Relaxed crystal structures

La3InTe6 (Cmc21), relaxed in r2SCAN+rVV10:
{"group": "Cmc2_1", "cell": {"a": 12.537, "b": 15.445, "c": 7.562}, "sites": [["La", "4a", 0, 0.0958, 0], ["La", "8b", 0.1821, 0.4036, 0.1065], ["In", "4a", 0, 0.2958, 0.6412], ["Te", "4a", 0, 0.2768, 0.2763], ["Te", "4a", 0, 0.4641, 0.7958], ["Te", "8b", 0.1628, 0.0369, 0.3014], ["Te", "8b", 0.1744, 0.2316, 0.8321]]}

La3InTe6 (P21/m), relaxed in r2SCAN+rVV10:
{"group": "P2_1/m", "cell": {"a": 12.917, "b": 4.481, "c": 11.804, "beta": 84.04}, "sites": [["In", "2e", 1.0018, 0.25, 0.3064], ["La", "2e", 0.4796, 0.25, 0.1905], ["La", "2e", 0.3042, 0.25, 0.5356], ["La", "2e", 0.8095, 0.25, 1.009], ["Te", "2e", 0.0436, 0.25, 0.8561], ["Te", "2e", 0.5579, 0.25, 0.6179], ["Te", "2e", 0.8744, 0.25, 0.5136], ["Te", "2e", 0.3805, 0.25, 0.9549], ["Te", "2e", 0.2076, 0.25, 0.1984], ["Te", "2e", 0.7053, 0.25, 0.2732]]}

InSbTe3 (R3m), relaxed in r2SCAN+rVV10:
{"group": "R3m", "cell": {"a": 4.374, "c": 31.762}, "sites": [["Sb", "3a", 0, 0, 0.718], ["In", "3a", 0, 0, 0.5286], ["Te", "3a", 0, 0, -0.001], ["Te", "3a", 0, 0, 0.4424], ["Te", "3a", 0, 0, 0.2364]]}

La3InTe6 (P-1), relaxed in r2SCAN+rVV10:
{"group": "P-1", "cell": {"a": 12.742, "b": 4.553, "c": 11.916, "alpha": 88.79, "beta": 84.02, "gamma": 89.84}, "sites": [["In", "2i", 0.0271, 0.4856, 0.3253], ["La", "2i", 0.4766, 0.2646, 0.1879], ["La", "2i", 0.3123, 0.2529, 0.5393], ["La", "2i", 0.8129, 0.2648, 0.0103], ["Te", "2i", 0.0482, 0.2427, 0.8656], ["Te", "2i", 0.5598, 0.2437, 0.6203], ["Te", "2i", 0.8735, 0.2488, 0.497], ["Te", "2i", 0.3811, 0.2333, 0.9519], ["Te", "2i", 0.2055, 0.2398, 0.2003], ["Te", "2i", 0.7055, 0.2564, 0.2746]]}
